Relaxed structures from a DFT study of EtOH adsorbed on fluorinated wurtzite ZnO(10-10), with 11.9 F per nm²

They can include metastable forms and reference structures, such as a clean host or a free molecule. Learned potentials proposed many of the starting structures, and made any amorphous part.

A slab (C2F32H6O49Zn64), relaxed in r2SCAN+rVV10 with the first 72 atoms held:
153
Lattice="12.9027 0 0 0 10.3924 0 0 0 34" pbc="T T F"
F 0.228 5.084 5
F 6.679 5.086 5.002
F 0.231 10.291 5
F 6.679 10.28 5.001
F 3.348 4.795 5.56
F 9.8 4.792 5.567
F 3.35 9.99 5.565
F 9.803 9.985 5.575
Zn 5.143 0.086 6.165
Zn 11.598 0.092 6.163
Zn 5.142 5.278 6.165
Zn 11.596 5.282 6.166
Zn 1.609 5.006 6.352
Zn 8.059 5.004 6.354
Zn 1.609 10.204 6.354
Zn 8.057 10.197 6.355
O 4.894 1.881 6.752
O 11.345 1.885 6.753
O 4.891 7.072 6.755
O 11.343 7.074 6.755
F 1.657 1.815 6.924
F 8.106 1.809 6.923
F 1.655 7.01 6.924
F 8.105 7.008 6.924
Zn 6.365 2.623 7.646
Zn 12.816 2.628 7.646
O 0.067 4.546 7.565
O 6.515 4.541 7.564
Zn 6.362 7.818 7.645
Zn 12.815 7.821 7.645
O 0.065 9.74 7.562
O 6.511 9.736 7.564
Zn 3.394 2.386 7.68
Zn 9.843 2.387 7.68
Zn 3.392 7.582 7.68
Zn 9.842 7.583 7.68
F 2.96 4.326 7.984
F 9.396 4.321 7.989
F 2.952 9.521 7.987
F 9.393 9.515 7.994
Zn 0.012 5.168 9.414
Zn 6.463 5.165 9.413
Zn 0.011 10.362 9.412
Zn 6.462 10.361 9.413
O 0.015 1.943 9.505
O 6.466 1.941 9.506
O 0.015 7.141 9.506
O 6.466 7.138 9.506
O 3.229 1.921 9.574
O 9.68 1.92 9.573
O 3.228 7.118 9.574
O 9.68 7.115 9.574
Zn 3.212 5.186 9.766
Zn 9.664 5.185 9.766
Zn 3.213 10.382 9.767
Zn 9.664 10.382 9.767
Zn 1.595 2.583 10.441
Zn 4.875 2.57 10.447
Zn 8.046 2.583 10.441
Zn 11.327 2.569 10.447
Zn 1.595 7.781 10.441
Zn 4.876 7.765 10.447
Zn 8.047 7.78 10.441
Zn 11.326 7.766 10.447
O 1.552 4.545 10.519
O 4.884 4.542 10.481
O 8.002 4.544 10.52
O 11.336 4.541 10.481
O 1.551 9.742 10.519
O 4.884 9.737 10.481
O 8.002 9.741 10.52
O 11.336 9.738 10.481
O 1.554 1.964 12.317
O 4.9 1.958 12.333
O 8.015 1.966 12.318
Zn 4.911 5.191 12.332
O 11.341 7.139 12.339
O 1.548 7.16 12.309
O 4.891 7.165 12.343
O 7.999 7.155 12.312
Zn 4.9 10.379 12.347
Zn 11.361 10.375 12.344
Zn 1.559 0.003 12.377
Zn 8.015 0.003 12.37
O 11.357 1.955 12.356
Zn 1.555 5.194 12.375
Zn 8.023 5.189 12.377
Zn 11.346 5.16 12.354
Zn 3.222 2.611 13.044
Zn 3.211 7.82 13.037
Zn 9.68 2.583 13.087
Zn 9.668 7.779 13.053
O 9.678 4.527 13.221
O 3.24 4.554 13.171
O 9.685 9.722 13.19
O 3.23 9.754 13.213
O 0.001 4.539 13.332
O 6.454 4.558 13.33
O 0.002 9.74 13.347
O 6.46 9.761 13.34
Zn 6.465 2.588 13.411
Zn 0.011 7.766 13.417
Zn 6.465 7.791 13.415
Zn 0.029 2.571 13.467
F 3.099 1.795 14.843
F 9.447 6.935 14.85
F 2.976 6.986 14.826
F 9.448 1.734 14.88
Zn 3.427 5.038 15.047
Zn 9.825 4.944 15.125
Zn 3.387 10.219 15.111
Zn 9.824 10.185 15.068
Zn 6.356 0.054 15.196
Zn 12.827 0.06 15.194
Zn 12.799 5.183 15.205
Zn 6.328 5.259 15.176
O 0.142 1.954 15.315
O 6.49 1.976 15.263
O 0.055 7.115 15.257
O 6.508 7.173 15.263
F 1.702 4.496 15.783
F 8.063 4.505 15.892
F 1.661 9.595 15.863
F 8.113 9.62 15.885
O 11.313 9.639 16.03
O 4.858 4.505 16.06
O 11.313 4.454 16.069
O 4.872 9.707 16.07
Zn 1.599 2.533 16.504
Zn 7.932 2.501 16.502
Zn 1.611 7.602 16.452
Zn 8.057 7.612 16.456
Zn 5.042 2.696 16.625
Zn 11.578 7.808 16.585
Zn 5.132 7.917 16.657
Zn 11.592 2.761 16.898
H 11.448 0.232 17.319
F 3.296 2.185 17.305
F 3.343 7.416 17.265
F 9.791 7.442 17.281
F 9.586 2.524 17.354
O 11.812 0.999 17.842
F 6.526 2.509 17.846
F 0.397 3.233 17.818
F 6.68 7.732 17.817
F 0.211 7.751 17.79
C 11.425 0.91 19.24
H 10.719 9.266 19.165
H 10.431 1.347 19.352
H 12.442 9.425 19.555
C 11.457 9.868 19.702
H 12.147 1.528 19.775
H 11.207 9.817 20.762

A slab (C2F32H6O49Zn64), relaxed in r2SCAN+rVV10 with the first 72 atoms held:
153
Lattice="12.9027 0 0 0 10.3924 0 0 0 34" pbc="T T F"
F 0.228 5.084 5
F 6.679 5.086 5.002
F 0.231 10.291 5
F 6.679 10.28 5.001
F 3.348 4.795 5.56
F 9.8 4.792 5.567
F 3.35 9.99 5.565
F 9.803 9.985 5.575
Zn 5.143 0.086 6.165
Zn 11.598 0.092 6.163
Zn 5.142 5.278 6.165
Zn 11.596 5.282 6.166
Zn 1.609 5.006 6.352
Zn 8.059 5.004 6.354
Zn 1.609 10.204 6.354
Zn 8.057 10.197 6.355
O 4.894 1.881 6.752
O 11.345 1.885 6.753
O 4.891 7.072 6.755
O 11.343 7.074 6.755
F 1.657 1.815 6.924
F 8.106 1.809 6.923
F 1.655 7.01 6.924
F 8.105 7.008 6.924
Zn 6.365 2.623 7.646
Zn 12.816 2.628 7.646
O 0.067 4.546 7.565
O 6.515 4.541 7.564
Zn 6.362 7.818 7.645
Zn 12.815 7.821 7.645
O 0.065 9.74 7.562
O 6.511 9.736 7.564
Zn 3.394 2.386 7.68
Zn 9.843 2.387 7.68
Zn 3.392 7.582 7.68
Zn 9.842 7.583 7.68
F 2.96 4.326 7.984
F 9.396 4.321 7.989
F 2.952 9.521 7.987
F 9.393 9.515 7.994
Zn 0.012 5.168 9.414
Zn 6.463 5.165 9.413
Zn 0.011 10.362 9.412
Zn 6.462 10.361 9.413
O 0.015 1.943 9.505
O 6.466 1.941 9.506
O 0.015 7.141 9.506
O 6.466 7.138 9.506
O 3.229 1.921 9.574
O 9.68 1.92 9.573
O 3.228 7.118 9.574
O 9.68 7.115 9.574
Zn 3.212 5.186 9.766
Zn 9.664 5.185 9.766
Zn 3.213 10.382 9.767
Zn 9.664 10.382 9.767
Zn 1.595 2.583 10.441
Zn 4.875 2.57 10.447
Zn 8.046 2.583 10.441
Zn 11.327 2.569 10.447
Zn 1.595 7.781 10.441
Zn 4.876 7.765 10.447
Zn 8.047 7.78 10.441
Zn 11.326 7.766 10.447
O 1.552 4.545 10.519
O 4.884 4.542 10.481
O 8.002 4.544 10.52
O 11.336 4.541 10.481
O 1.551 9.742 10.519
O 4.884 9.737 10.481
O 8.002 9.741 10.52
O 11.336 9.738 10.481
O 1.557 1.964 12.317
O 4.902 1.959 12.332
O 8.017 1.968 12.321
Zn 4.908 5.193 12.332
O 11.341 7.14 12.34
O 1.55 7.16 12.309
O 4.891 7.167 12.343
O 7.999 7.157 12.312
Zn 4.901 10.38 12.347
Zn 11.36 10.375 12.342
Zn 1.563 0.003 12.375
Zn 8.012 0.006 12.368
O 11.356 1.955 12.357
Zn 1.556 5.194 12.373
Zn 8.022 5.19 12.378
Zn 11.344 5.16 12.354
Zn 3.225 2.613 13.046
Zn 3.211 7.819 13.041
Zn 9.681 2.582 13.096
Zn 9.668 7.784 13.051
O 9.676 4.527 13.223
O 3.239 4.556 13.174
O 9.682 9.727 13.187
O 3.232 9.754 13.213
O 0.001 4.54 13.329
O 6.452 4.561 13.33
O 0.005 9.733 13.334
O 6.46 9.763 13.343
Zn 6.465 2.592 13.411
Zn 0.012 7.76 13.42
Zn 6.465 7.793 13.415
Zn 0.03 2.572 13.464
F 3.124 1.801 14.845
F 9.447 6.941 14.848
F 2.976 6.989 14.831
F 9.458 1.744 14.901
Zn 9.818 4.949 15.127
Zn 3.417 5.041 15.052
Zn 3.391 10.223 15.109
Zn 9.815 10.19 15.066
Zn 6.357 0.059 15.199
Zn 12.832 0.061 15.174
Zn 12.801 5.173 15.204
Zn 6.315 5.264 15.175
O 0.144 1.952 15.309
O 6.49 1.982 15.263
O 0.059 7.106 15.262
O 6.5 7.178 15.265
F 1.697 4.491 15.797
F 8.053 4.521 15.89
F 1.662 9.602 15.856
F 8.111 9.622 15.891
O 11.318 9.622 15.992
O 4.851 4.503 16.06
O 11.309 4.454 16.065
O 4.872 9.717 16.076
Zn 1.577 2.531 16.517
Zn 7.918 2.52 16.509
Zn 1.597 7.62 16.466
Zn 8.048 7.613 16.458
Zn 5.025 2.692 16.622
Zn 11.564 7.793 16.564
Zn 5.124 7.925 16.661
Zn 11.556 2.764 16.914
H 11.479 0.193 17.242
F 3.277 2.19 17.309
F 3.331 7.43 17.27
F 9.785 7.433 17.278
F 9.561 2.599 17.379
O 11.768 0.975 17.797
F 6.505 2.497 17.847
F 0.362 3.22 17.827
F 6.673 7.737 17.82
F 0.184 7.825 17.787
H 10.071 9.521 18.864
H 9.322 0.738 18.993
C 11.467 0.742 19.197
C 10.115 0.095 19.374
H 12.266 0.113 19.598
H 11.521 1.716 19.682
H 9.929 10.303 20.433

A slab (C2F32H6O49Zn64), relaxed in r2SCAN+rVV10 with the first 72 atoms held:
153
Lattice="12.9027 0 0 0 10.3924 0 0 0 34" pbc="T T F"
F 0.228 5.084 5
F 6.679 5.086 5.002
F 0.231 10.291 5
F 6.679 10.28 5.001
F 3.348 4.795 5.56
F 9.8 4.792 5.567
F 3.35 9.99 5.565
F 9.803 9.985 5.575
Zn 5.143 0.086 6.165
Zn 11.598 0.092 6.163
Zn 5.142 5.278 6.165
Zn 11.596 5.282 6.166
Zn 1.609 5.006 6.352
Zn 8.059 5.004 6.354
Zn 1.609 10.204 6.354
Zn 8.057 10.197 6.355
O 4.894 1.881 6.752
O 11.345 1.885 6.753
O 4.891 7.072 6.755
O 11.343 7.074 6.755
F 1.657 1.815 6.924
F 8.106 1.809 6.923
F 1.655 7.01 6.924
F 8.105 7.008 6.924
Zn 6.365 2.623 7.646
Zn 12.816 2.628 7.646
O 0.067 4.546 7.565
O 6.515 4.541 7.564
Zn 6.362 7.818 7.645
Zn 12.815 7.821 7.645
O 0.065 9.74 7.562
O 6.511 9.736 7.564
Zn 3.394 2.386 7.68
Zn 9.843 2.387 7.68
Zn 3.392 7.582 7.68
Zn 9.842 7.583 7.68
F 2.96 4.326 7.984
F 9.396 4.321 7.989
F 2.952 9.521 7.987
F 9.393 9.515 7.994
Zn 0.012 5.168 9.414
Zn 6.463 5.165 9.413
Zn 0.011 10.362 9.412
Zn 6.462 10.361 9.413
O 0.015 1.943 9.505
O 6.466 1.941 9.506
O 0.015 7.141 9.506
O 6.466 7.138 9.506
O 3.229 1.921 9.574
O 9.68 1.92 9.573
O 3.228 7.118 9.574
O 9.68 7.115 9.574
Zn 3.212 5.186 9.766
Zn 9.664 5.185 9.766
Zn 3.213 10.382 9.767
Zn 9.664 10.382 9.767
Zn 1.595 2.583 10.441
Zn 4.875 2.57 10.447
Zn 8.046 2.583 10.441
Zn 11.327 2.569 10.447
Zn 1.595 7.781 10.441
Zn 4.876 7.765 10.447
Zn 8.047 7.78 10.441
Zn 11.326 7.766 10.447
O 1.552 4.545 10.519
O 4.884 4.542 10.481
O 8.002 4.544 10.52
O 11.336 4.541 10.481
O 1.551 9.742 10.519
O 4.884 9.737 10.481
O 8.002 9.741 10.52
O 11.336 9.738 10.481
O 1.558 1.964 12.316
O 4.902 1.959 12.332
O 8.015 1.967 12.319
Zn 4.91 5.192 12.332
O 11.341 7.141 12.341
O 1.549 7.16 12.31
O 4.891 7.166 12.343
O 8 7.156 12.313
Zn 4.901 10.38 12.347
Zn 11.36 10.373 12.343
Zn 1.562 0.003 12.375
Zn 8.012 0.005 12.368
O 11.356 1.954 12.357
Zn 1.556 5.194 12.374
Zn 8.022 5.19 12.377
Zn 11.345 5.162 12.354
Zn 3.224 2.613 13.046
Zn 3.212 7.819 13.04
Zn 9.681 2.583 13.09
Zn 9.668 7.782 13.054
O 9.677 4.527 13.222
O 3.24 4.556 13.175
O 9.681 9.726 13.186
O 3.232 9.754 13.212
O 0.001 4.541 13.331
O 6.454 4.559 13.331
O 0.005 9.734 13.337
O 6.459 9.762 13.343
Zn 6.465 2.59 13.412
Zn 0.012 7.761 13.422
Zn 6.465 7.792 13.416
Zn 0.03 2.574 13.462
F 3.12 1.799 14.845
F 2.976 6.991 14.83
F 9.448 1.744 14.891
F 9.453 6.936 14.851
Zn 9.823 4.943 15.125
Zn 3.42 5.043 15.052
Zn 3.39 10.22 15.108
Zn 9.812 10.192 15.065
Zn 6.353 0.056 15.199
Zn 12.832 0.066 15.176
Zn 12.799 5.171 15.208
Zn 6.323 5.26 15.177
O 0.147 1.957 15.306
O 6.489 1.979 15.265
O 0.056 7.105 15.265
O 6.504 7.175 15.264
F 1.699 4.493 15.794
F 8.06 4.508 15.893
F 1.661 9.602 15.856
F 8.109 9.623 15.891
O 11.314 9.626 15.991
O 11.309 4.45 16.072
O 4.854 4.507 16.061
O 4.87 9.709 16.074
Zn 1.583 2.531 16.513
Zn 7.927 2.508 16.508
Zn 1.594 7.621 16.466
Zn 8.047 7.614 16.46
Zn 5.032 2.695 16.623
Zn 11.56 7.798 16.563
Zn 5.122 7.917 16.659
Zn 11.569 2.759 16.919
H 11.503 0.191 17.249
F 3.283 2.192 17.308
F 3.328 7.425 17.271
F 9.783 7.446 17.282
F 9.578 2.548 17.372
O 11.835 0.965 17.789
F 6.516 2.504 17.846
F 0.375 3.228 17.827
F 6.668 7.729 17.82
F 0.181 7.838 17.787
H 10.112 9.611 18.974
C 11.656 0.709 19.205
H 9.506 0.874 19.207
H 12.436 0.006 19.507
C 10.279 0.163 19.499
H 11.839 1.66 19.704
H 10.181 10.355 20.568

A slab (C2F32H6O49Zn64), relaxed in r2SCAN+rVV10 with the first 72 atoms held:
153
Lattice="12.9027 0 0 0 10.3924 0 0 0 34" pbc="T T F"
F 0.228 5.084 5
F 6.679 5.086 5.002
F 0.231 10.291 5
F 6.679 10.28 5.001
F 3.348 4.795 5.56
F 9.8 4.792 5.567
F 3.35 9.99 5.565
F 9.803 9.985 5.575
Zn 5.143 0.086 6.165
Zn 11.598 0.092 6.163
Zn 5.142 5.278 6.165
Zn 11.596 5.282 6.166
Zn 1.609 5.006 6.352
Zn 8.059 5.004 6.354
Zn 1.609 10.204 6.354
Zn 8.057 10.197 6.355
O 4.894 1.881 6.752
O 11.345 1.885 6.753
O 4.891 7.072 6.755
O 11.343 7.074 6.755
F 1.657 1.815 6.924
F 8.106 1.809 6.923
F 1.655 7.01 6.924
F 8.105 7.008 6.924
Zn 6.365 2.623 7.646
Zn 12.816 2.628 7.646
O 0.067 4.546 7.565
O 6.515 4.541 7.564
Zn 6.362 7.818 7.645
Zn 12.815 7.821 7.645
O 0.065 9.74 7.562
O 6.511 9.736 7.564
Zn 3.394 2.386 7.68
Zn 9.843 2.387 7.68
Zn 3.392 7.582 7.68
Zn 9.842 7.583 7.68
F 2.96 4.326 7.984
F 9.396 4.321 7.989
F 2.952 9.521 7.987
F 9.393 9.515 7.994
Zn 0.012 5.168 9.414
Zn 6.463 5.165 9.413
Zn 0.011 10.362 9.412
Zn 6.462 10.361 9.413
O 0.015 1.943 9.505
O 6.466 1.941 9.506
O 0.015 7.141 9.506
O 6.466 7.138 9.506
O 3.229 1.921 9.574
O 9.68 1.92 9.573
O 3.228 7.118 9.574
O 9.68 7.115 9.574
Zn 3.212 5.186 9.766
Zn 9.664 5.185 9.766
Zn 3.213 10.382 9.767
Zn 9.664 10.382 9.767
Zn 1.595 2.583 10.441
Zn 4.875 2.57 10.447
Zn 8.046 2.583 10.441
Zn 11.327 2.569 10.447
Zn 1.595 7.781 10.441
Zn 4.876 7.765 10.447
Zn 8.047 7.78 10.441
Zn 11.326 7.766 10.447
O 1.552 4.545 10.519
O 4.884 4.542 10.481
O 8.002 4.544 10.52
O 11.336 4.541 10.481
O 1.551 9.742 10.519
O 4.884 9.737 10.481
O 8.002 9.741 10.52
O 11.336 9.738 10.481
O 1.558 1.962 12.314
O 4.901 1.958 12.335
O 8.013 1.964 12.317
Zn 4.914 5.19 12.332
O 11.341 7.142 12.339
O 1.549 7.161 12.31
O 4.893 7.164 12.343
O 7.999 7.155 12.312
Zn 4.9 10.379 12.348
Zn 11.359 10.371 12.346
Zn 1.557 0.001 12.378
Zn 8.016 0.001 12.372
O 11.355 1.952 12.352
Zn 1.557 5.195 12.374
Zn 8.022 5.189 12.377
Zn 11.345 5.164 12.352
Zn 3.223 2.611 13.045
Zn 3.213 7.819 13.037
Zn 9.679 2.581 13.083
Zn 9.667 7.783 13.053
O 9.678 4.525 13.219
O 3.242 4.554 13.171
O 9.685 9.724 13.198
O 3.229 9.754 13.213
O 0 4.541 13.327
O 6.457 4.555 13.333
O 6.459 9.759 13.341
Zn 6.468 2.584 13.416
Zn 0.011 7.767 13.417
Zn 6.466 7.79 13.417
O 0.001 9.741 13.352
Zn 0.028 2.572 13.452
F 3.097 1.793 14.845
F 9.453 6.934 14.847
F 2.982 6.99 14.829
F 9.443 1.732 14.874
Zn 3.433 5.042 15.045
Zn 9.824 4.944 15.12
Zn 3.382 10.214 15.111
Zn 9.825 10.185 15.082
Zn 6.352 0.051 15.198
Zn 12.819 0.068 15.202
Zn 12.798 5.17 15.203
Zn 6.336 5.252 15.18
O 0.141 1.964 15.298
O 6.494 1.973 15.27
O 0.052 7.105 15.255
O 6.506 7.168 15.265
F 1.706 4.496 15.773
F 8.07 4.488 15.897
F 1.654 9.598 15.869
F 8.108 9.615 15.887
O 11.313 9.627 16.036
O 4.861 4.508 16.063
O 11.307 4.458 16.076
O 4.867 9.702 16.069
Zn 1.598 2.534 16.485
Zn 7.95 2.486 16.511
Zn 1.593 7.605 16.453
Zn 8.045 7.611 16.465
Zn 5.05 2.699 16.628
Zn 11.555 7.783 16.562
Zn 5.118 7.91 16.655
Zn 11.592 2.76 16.899
F 3.294 2.195 17.305
F 9.618 2.463 17.349
F 3.323 7.425 17.27
F 9.778 7.422 17.278
H 11.56 0.187 17.36
O 11.937 0.993 17.799
F 6.537 2.517 17.846
F 0.404 3.259 17.802
F 6.661 7.724 17.82
F 0.181 7.769 17.785
H 0.858 9.743 18.949
H 1.435 1.037 19.042
C 12.205 0.815 19.214
C 0.71 0.318 19.43
H 11.461 0.121 19.612
H 12.053 1.79 19.676
H 0.901 0.196 20.498
